Relaxed structures: amorphous Ge5S71Se19Te5

A learned potential made each cell by melting and quenching, and DFT then relaxed it at 0 K.

A cell of the glass, with its volume free (Ge5S71Se19Te5), relaxed in r2SCAN+rVV10:
100
Lattice="14.1422 0 0 0 14.1422 0 0 0 14.1422" pbc="T T T"
S 13.633 1.291 0.87
S 2.069 10.845 1.075
S 12.193 7.246 1.181
S 8.326 1.321 1.437
Se 1.48 3.94 1.487
Te 9.983 12.469 1.534
S 5.432 3.421 1.83
Se 12.428 5.279 1.871
Te 13.913 10.875 1.879
S 2.862 5.639 2.034
Se 5.938 7.456 2.003
Se 7.596 3.345 2.14
S 7.524 12.402 2.114
S 1.898 7.404 2.295
S 12.901 0.152 2.429
S 7.066 10.463 2.384
S 3.255 1.148 2.532
Se 4.501 13.46 2.45
S 3.261 10.369 2.673
S 10.459 4.509 2.988
S 9.13 7.383 3.084
S 0.174 12.978 3.067
S 7.357 6.289 3.188
Te 10.807 10.579 3.174
S 4.411 2.562 3.431
S 11.314 2.755 3.441
S 3.411 12.051 3.807
S 1.549 7.513 4.368
S 7.4 9.978 4.406
S 13.699 7.869 4.65
Te 10.309 7.02 5.144
S 13.4 9.876 5.1
S 1.155 4.14 5.234
S 4.83 7.978 5.258
S 5.591 9.881 5.357
S 11.95 2.926 5.453
S 12.212 12.968 5.59
S 9.005 13.384 5.568
Se 1.238 2.036 5.731
Se 13.105 4.707 5.666
S 6.373 4.005 5.829
S 8.479 1.225 5.932
S 5.531 13.184 6.295
Se 9.898 9.084 6.599
S 1.631 13.146 6.603
S 10.476 12.742 6.788
S 5.297 2.681 6.995
S 6.917 5.589 6.995
Ge 6.596 0.837 7.124
S 2.053 9.65 7.052
Se 5.14 6.92 7.175
Ge 13.958 9.775 7.289
Ge 13.649 13.163 7.312
S 0.878 1.998 7.963
S 9.768 3.804 8.192
S 13.244 1.042 8.29
Se 1.139 6.825 8.377
S 13.34 7.941 8.417
Ge 5.661 12.435 8.409
S 9.041 8.181 8.496
S 6.901 10.564 8.644
S 13.159 11.404 8.616
Se 2.547 13.715 8.578
S 11.041 5.409 8.662
S 2.451 8.565 8.738
S 12.796 4.46 9.126
S 6.752 0.084 9.231
S 3.649 11.94 9.26
Se 9.819 2.385 9.782
S 5.858 9.436 9.987
Se 10.352 8.852 10.052
S 3.228 5.273 10.325
S 9.5 10.984 10.477
Se 5.043 4.062 10.624
S 13.27 5.024 11.063
S 8.147 2.963 11.263
S 3.577 7.033 11.366
S 0.729 11.797 11.472
S 0.215 8.449 11.623
S 10.866 11.748 11.72
Ge 6.506 9.966 12.124
S 7.183 12.135 12.093
S 8.191 1.232 12.277
S 12.325 3.94 12.464
S 13.86 10.193 12.473
S 4.088 11.832 12.628
S 4.962 3.566 12.789
Se 1.232 13.278 12.945
Te 1.818 7.21 12.984
Se 13.277 0.349 13.075
S 3.326 2.366 13.081
Se 10.479 5.19 13.084
S 7.86 8.464 13.142
S 11.267 7.142 13.313
S 4.602 9.947 13.319
S 5.645 12.939 13.276
S 1.762 3.638 13.44
Se 10.581 10.82 13.745
S 9.465 1.532 13.907
Se 6.418 6.953 13.874

A cell of the glass, with its volume free (Ge5S71Se19Te5), relaxed in r2SCAN+rVV10:
100
Lattice="14.2815 0 0 0 14.2815 0 0 0 14.2815" pbc="T T T"
S 5.635 9.214 0.007
Se 10.467 6.69 0.14
S 0.233 1.153 0.261
S 12.702 4.108 0.513
Se 9.111 10.059 0.577
S 11.204 13.328 0.565
S 7.387 13.628 0.983
S 12.654 9.946 1.113
S 14.14 11.343 1.22
S 1.534 0.099 1.434
Se 3.471 1.218 1.376
Ge 6.388 4.819 1.615
S 7.386 6.824 1.786
S 2.845 9.654 1.852
Se 5.669 12.659 1.889
S 4.26 4.704 2.238
Se 3.608 6.866 2.29
S 13.53 4.397 2.356
S 7.542 3.151 2.58
S 8.871 10.982 2.643
Se 6.797 10.724 3.026
Se 13.699 12.561 3.004
Se 11.406 1.076 3.37
S 3.661 10.61 3.43
S 3.247 1.845 3.552
S 11.978 4.445 3.72
Se 13.995 8.311 3.746
S 2.777 12.475 3.687
S 9.358 0.421 3.848
Te 8.67 6.667 3.829
S 0.841 6.514 4.303
S 2.807 7.019 4.368
S 4.946 1.238 4.457
S 0.965 11.998 4.51
Te 6.485 3.114 4.737
S 12.083 2.686 4.752
S 9.576 12.993 4.979
S 7.249 8.069 5.14
S 5.619 6.782 5.466
S 13.66 9.253 5.744
Te 11.288 9.33 6.002
S 5.917 12.572 5.977
S 10.901 6.958 6.178
S 2.987 3.812 6.317
Ge 8.85 13.639 6.993
S 6.663 14.186 7.014
S 3.033 11.436 7.099
S 4.772 7.284 7.213
Se 8.328 10.275 7.206
S 1.246 3.99 7.373
Se 5.316 11.003 7.389
S 10.034 1.118 7.687
S 4.37 3.004 7.661
S 8.778 5.028 7.847
S 0.94 5.986 7.813
S 2.116 9.805 7.881
S 13.469 12.794 7.863
Ge 10.385 6.476 8.306
S 9.352 11.925 8.347
S 1.709 0.677 8.742
Se 5.728 5.977 8.772
S 7.995 8.908 8.924
Se 13.364 10.875 8.941
S 4.342 4.302 9.223
Te 12.385 3.399 9.341
Se 13.944 0.051 9.378
Se 3.147 13.494 9.447
S 9.28 1.124 9.595
Se 7.523 2.485 9.604
S 12.001 5.774 9.648
S 1.753 6.552 9.6
S 9.821 8.272 9.566
S 1.14 10.405 9.59
S 8.397 4.465 9.823
Se 4.542 8.909 10.231
S 6.031 14.042 10.687
S 0.471 5.949 11.111
S 4.629 10.795 11.241
S 3.996 0.397 11.345
S 11.145 12.775 11.336
Se 6.355 7.651 11.385
S 12.573 2.908 11.694
S 1.415 4.427 12.09
S 11.762 10.974 12.12
S 7.24 0.306 12.181
S 11.03 1.862 12.582
S 9.263 5.878 12.735
S 6.905 9.292 12.718
S 14.256 0.027 12.807
S 2.233 8.571 12.893
Ge 12.011 14.126 12.905
S 3.615 13.84 13.043
Se 3.549 6.756 13.088
S 8.371 4.117 13.28
S 7.709 12.931 13.363
S 6.374 4.446 13.662
Te 3.598 10.473 13.653
S 2.086 5.305 13.835
S 12.503 5.973 13.972
Ge 11.12 11.16 14.275

A cell of the glass, with its volume free (Ge5S71Se19Te5), relaxed in r2SCAN+rVV10:
100
Lattice="14.1968 0 0 0 14.1968 0 0 0 14.1968" pbc="T T T"
S 5.981 2.935 -0.001
Se 8.384 0.652 0.085
S 8.087 2.817 0.143
Se 1.261 4.205 0.136
Se 4.853 6.088 0.304
S 11.63 2.097 0.445
S 12.074 8.009 0.484
Se 6.791 9.009 0.636
Te 9.395 8.214 0.676
Ge 2.918 0.342 0.97
S 10.306 4.962 1.09
S 1.256 12.992 1.136
S 4.905 13.547 1.177
S 12.354 0.488 1.311
S 0.736 6.039 1.4
S 7.317 11.001 1.384
S 12.018 3.996 1.457
S 3.729 7.451 1.542
S 6.788 5.64 1.597
S 2.812 2.157 2.336
Se 10.648 13.535 2.426
S 2.371 6.271 2.574
S 12.267 10.561 2.614
Te 6.077 0.808 2.795
S 6.528 6.534 3.355
S 9.504 2.769 3.567
Se 11.29 8.871 3.575
S 4.458 10.751 3.653
S 11.896 12.294 3.722
S 7.622 13.487 3.699
S 2.791 11.95 3.963
S 0.451 0.239 4.088
S 1.295 10.592 4.081
S 11.216 2.039 4.306
Ge 2.258 1.514 4.413
S 5.739 5.157 4.702
S 13.171 8.072 4.72
S 7.969 2.439 4.948
S 7.874 9.484 4.995
S 12.158 3.678 5.236
Se 4.398 9.362 5.328
S 1.565 3.322 5.549
S 4.014 0.65 5.561
S 6.986 12.632 5.567
Se 7.461 4.392 5.836
S 8.506 11.338 5.794
S 13.816 0.312 5.964
Ge 13.796 2.534 6.285
Te 1.558 9.868 6.385
S 12.732 7.349 6.482
Se 9.676 7.444 6.541
S 7.526 8.265 6.559
Se 10.42 13.998 6.604
S 13.403 10.577 6.846
S 5.183 10.563 7.14
S 3.028 14.094 7.218
S 3.292 6.135 7.323
S 10.196 1.673 7.775
S 6.432 0.995 7.918
S 12.763 9.055 7.939
S 4.501 4.639 8.168
S 9.784 5.99 8.174
S 1.578 6.066 8.411
Se 10.842 12.622 8.442
S 13.735 2.902 8.49
S 2.892 1.389 8.618
S 6.218 5.489 8.749
Se 4.327 9.345 8.729
S 12.756 13.595 9.003
S 7.785 14.052 8.965
Ge 12.044 1.541 9.058
Se 6.578 12.31 9.499
Ge 4.907 1.1 9.57
S 10.888 6.784 9.673
S 2.743 10.597 9.741
S 1.903 6.997 10.242
Se 7.18 8.33 10.606
Se 5.896 6.421 10.824
S 5.089 13.397 10.764
S 5.291 2.78 11.018
Se 11.539 2.275 11.244
S 9.985 10.35 11.283
S 2.548 5.518 11.48
S 3.479 10.792 11.634
Te 9.501 7.643 11.657
S 10.805 0.257 11.875
S 8.804 0.352 12.094
Se 13.664 9.72 12.063
S 0.786 4.674 12.284
S 8.781 5.274 12.287
Se 12.672 7.627 12.63
S 2.823 9.172 12.722
S 5.485 1.618 12.782
S 0.38 0.812 13.005
Se 2.582 1.304 12.982
S 10.572 4.946 13.147
S 0.562 13.028 13.371
S 1.067 9.781 13.575
Te 10.176 10.802 13.559
S 7.961 11.863 13.861

A cell of the glass, with its volume free (Ge5S71Se19Te5), relaxed in r2SCAN+rVV10:
100
Lattice="14.3548 0 0 0 14.3548 0 0 0 14.3548" pbc="T T T"
S 8.027 13.854 0.316
S 13.428 3.292 0.387
Ge 10.271 13.644 0.441
S 13.596 8.795 0.452
S 5.04 6.99 0.741
S 0.918 5.923 0.796
S 8.87 2.807 0.878
S 5.362 11.807 1.173
S 5.704 3.84 1.285
S 9.086 4.713 1.496
S 4.264 5.261 1.553
Se 3.235 12.323 1.565
S 10.568 10.367 1.731
S 13.883 4.711 1.758
S 5.339 8.339 2.248
S 10.839 0.05 2.465
S 10.574 4.374 2.987
S 12.087 10.874 3.012
Te 7.352 7.847 3.486
S 1.936 9.659 3.466
S 2.356 3.199 3.636
Se 11.367 6.294 3.601
S 2.681 11.592 3.57
S 9.403 13.397 3.557
S 0.83 1.948 4.125
S 0.627 6.603 4.215
S 3.233 8.506 4.629
Ge 10.824 11.975 4.558
S 8.243 1.826 4.724
S 4.761 0.817 4.894
S 13.642 3.14 4.86
Te 7.255 4.036 4.875
S 10.039 6.993 5.24
S 3.124 4.072 5.322
S 6.108 6.99 5.437
S 9.564 10.35 5.463
S 10.085 2.016 5.574
Se 12.82 9.049 5.556
S 14.226 10.827 5.634
S 7.822 11.427 5.612
Se 12.05 13.484 5.897
Ge 4.379 2.498 6.324
S 5.84 14.051 6.267
Te 0.882 6.48 6.421
S 2.604 8.445 6.517
S 13.322 2.295 6.688
Se 10.388 5.233 6.661
S 13.39 12.061 6.976
Se 6.25 3.622 7.176
S 6.725 7.8 7.171
S 13.375 7.948 7.333
Se 2.763 12.265 7.405
S 9.763 2.351 7.651
Se 5.471 9.612 7.686
Ge 4.332 13.966 7.947
Te 7.306 11.344 7.973
S 3.333 1.605 8.098
S 0.193 3 8.198
S 10.366 5.983 8.669
S 10.842 1.116 8.758
S 0.257 14.178 9.012
S 11.388 10.61 9.205
S 8.389 5.422 9.283
Se 1.597 12.372 9.408
Se 9.42 13.853 9.524
S 13.355 3.902 9.61
Se 9.85 9.191 9.853
S 5.448 13.585 9.911
S 2.37 9.284 10.007
Se 14.11 5.918 10.093
S 3.193 6.108 10.304
S 7.351 6.842 10.27
Te 11.185 12.496 10.687
S 13.948 0.365 10.811
Se 0.29 9.251 10.801
S 3.514 7.982 11.099
S 10.893 7.736 11.169
S 4.666 0.434 11.331
S 1.578 5.378 11.291
S 7.666 2.451 11.403
S 9.441 3.458 11.593
Se 1.036 1.841 11.695
S 6.085 3.625 11.999
S 0.107 10.915 12.232
S 7.665 11.621 12.181
S 5.655 11.138 12.289
S 7.562 6.564 12.364
Se 3.239 13.496 12.534
S 7.829 13.609 12.645
S 10.405 8.132 13.126
S 8.341 8.295 13.07
Se 11.436 0.607 13.22
S 1.981 0.732 13.343
Ge 10.353 2.71 13.502
S 12.01 4.215 13.525
Se 5.154 2.726 13.801
S 14.167 7.064 13.871
S 5.415 10.296 14.145
Se 0.801 10.247 14.228
Se 10.966 11.454 14.192

A cell of the glass, with its volume free (Ge5S71Se19Te5), relaxed in r2SCAN+rVV10:
100
Lattice="14.0968 0 0 0 14.0968 0 0 0 14.0968" pbc="T T T"
S 12.317 12.05 0.085
Ge 2.84 4.951 0.343
S 3.249 7.189 0.398
Se 9.052 11.087 0.488
S 2.445 0.794 0.781
S 1.186 13.294 1.183
S 10.628 0.764 1.381
S 6.97 3.308 1.438
S 10.969 6.886 1.452
S 9.1 7.687 1.646
S 2.42 11.749 1.683
S 13.642 2.785 1.874
S 13.508 9.811 1.918
S 6.883 1.407 2.044
Te 5.524 9.567 2.12
S 14.028 7.879 2.178
Ge 1.667 2.232 2.333
S 3.056 4.001 2.347
S 8.748 4.05 2.318
Se 9.477 9.763 2.375
S 11.547 0.298 3.117
S 11.377 5.748 3.106
S 1.771 7.895 3.204
S 5.308 6.23 3.269
Se 4.347 13.696 3.3
S 6.724 11.168 3.483
S 12.766 10.551 3.707
Se 5.588 1.466 3.903
S 4.798 8.158 3.914
Se 10.354 12.71 4.001
S 8.575 3.529 4.268
S 14.029 12.067 4.267
S 1.607 1.49 4.469
S 5.204 12.071 4.534
S 11.978 7.014 4.628
S 1.501 6.717 4.786
S 8.636 13.792 4.852
S 5.533 5.155 4.957
S 0.827 3.208 5.313
S 12.872 3.21 5.256
Se 7.702 5.223 5.43
Se 8.91 8.362 5.361
Se 1.499 11.259 5.595
S 10.462 6.966 6.001
S 11.838 0.314 6.49
S 9.473 10.297 6.527
Se 0.884 7.946 6.676
Ge 9.593 0.277 6.824
S 11.434 10.139 6.937
S 12.25 2.276 6.978
S 8.972 2.394 7.315
Te 3.929 9.393 7.367
S 0.321 11.498 7.504
S 4.671 13.133 7.455
S 7.025 1.846 7.726
Te 6.025 11.128 7.828
S 1.092 6.138 7.89
S 3.721 2.663 8.1
S 9.058 12.924 8.392
S 13.324 5.42 8.5
S 11.581 8.783 8.496
S 1.802 2.886 8.705
S 7.744 8.54 8.752
Se 4.631 4.53 8.947
Ge 1.829 11.605 9.15
Se 3.372 13.43 9.229
S 13.302 0.551 9.496
Se 5.927 7.481 9.521
S 2.801 9.628 9.501
S 6.862 1.755 9.74
Se 10.809 2.769 10.345
S 8.293 9.723 10.341
S 11.658 9.817 10.286
S 12.884 12.792 10.258
Te 7.273 13.489 10.345
S 13.601 5.367 10.537
S 12.896 2.139 10.704
S 2.028 2.77 10.748
S 6.968 6.125 10.978
S 0.561 12.033 11.017
Ge 3.436 4.51 11.056
S 2.747 6.698 11.227
Te 13.57 8.893 11.404
S 12.46 6.711 11.542
S 9.155 8.385 11.656
Se 9.416 13.731 11.821
S 7.516 7.434 12.47
Se 3.322 11.903 12.48
S 5.927 13.936 12.545
S 10.242 2.978 12.598
S 4.082 7.386 12.607
Se 9.251 4.81 12.879
S 5.56 11.981 12.903
Se 8.543 1.404 13.031
S 4.289 3.935 13.063
S 10.87 10.877 13.352
Se 11.951 0.079 13.76
Se 13.957 3.181 13.821
S 0.712 5.209 13.79
S 2.536 10.621 14.033

A cell of the glass, with its volume free (Ge5S71Se19Te5), relaxed in r2SCAN+rVV10:
100
Lattice="14.1681 0 0 0 14.1681 0 0 0 14.1681" pbc="T T T"
S 12.589 13.085 0.148
S 3.049 4.965 0.412
S 8.541 10.294 0.368
S 9.083 13.733 0.417
Se 3.314 8.279 0.746
Ge 7.408 12.24 0.668
S 1.15 10.893 0.831
S 13.758 6.736 0.988
Te 7.837 6.883 1.302
S 4.166 6.36 1.413
S 0.691 2.206 1.519
S 11.914 11.642 1.452
S 2.248 0.799 1.675
S 8.704 9.03 1.966
Ge 10.344 13.081 2.136
S 5.921 12.815 2.255
S 13.742 8.049 2.611
S 8.152 1.533 2.711
Se 2.006 11.117 2.936
Se 11.412 0.751 3.248
S 13.49 0.004 3.34
S 3.402 1.329 3.273
Ge 7.444 13.747 3.593
Te 11.717 7.606 3.75
S 9.018 12.132 3.671
S 5.795 8.848 3.77
S 0.084 11.033 4.028
S 13.928 4.782 4.113
S 6.384 4.227 4.326
S 3.103 4.616 4.34
S 1.621 5.884 4.25
Ge 8.104 2.79 4.555
S 4.114 7.993 4.602
S 2.651 0.267 4.844
S 9.975 4.017 4.804
S 13.8 12.835 4.881
Se 8.258 6.9 5.18
S 12.73 5.885 5.257
S 7.159 8.812 5.305
S 6.534 0.161 5.564
Se 3.046 9.535 5.688
S 1.231 1.472 5.805
S 6.817 5.391 5.957
S 8.019 1.396 6.3
Se 3.666 4.12 6.575
S 12.192 2.613 6.731
S 10.416 3.636 6.79
S 9.273 12.485 6.798
S 10.989 11.313 6.946
S 11.817 0.635 7.216
S 10.514 7.049 7.522
S 2.625 5.689 7.611
S 13.454 8.35 7.678
S 1.767 1.434 7.766
Se 4.307 9.467 7.761
S 4.591 12.84 7.95
S 0.708 5.006 7.967
S 9.312 8.665 8.166
S 10.593 10.166 8.584
S 3.413 11.286 8.56
Se 1.088 8.708 8.709
S 9.072 13.267 8.665
Te 0.658 13.662 8.746
Se 12.145 6.909 8.929
S 12.608 0.415 9.097
S 6.097 2.727 9.058
Se 7.968 5.861 9.488
Se 5.669 6.507 9.646
S 7.701 12.06 9.599
S 0.784 3.939 9.712
Se 5.869 13.302 9.691
S 4.34 3.116 10.022
Se 9.64 2.437 10.157
Ge 7.621 3.714 10.442
Se 0.352 10.243 10.47
S 5.739 8.435 10.633
Se 3.507 1.223 10.847
S 11.16 3.668 11.245
S 0.416 5.276 11.231
S 2.164 6.304 11.638
Se 10.706 9.531 11.672
S 2.139 9.888 11.767
S 10.625 11.723 12.002
S 2.921 11.661 12.299
S 12.554 12.28 12.405
Se 13.644 1.676 12.528
S 6.726 3.855 12.518
S 3.506 5.063 12.585
Se 6.385 0.482 12.755
Se 6.306 7.918 12.811
S 4.284 1.102 12.915
S 11.642 2.582 12.905
S 6.338 12.419 12.891
Te 13.519 8.149 13.265
Te 9.651 5.865 13.568
S 11.116 8.616 13.633
S 8.396 3.77 13.726
S 1.534 12.398 13.697
S 0.769 2.968 13.804
S 5.17 9.252 14.069
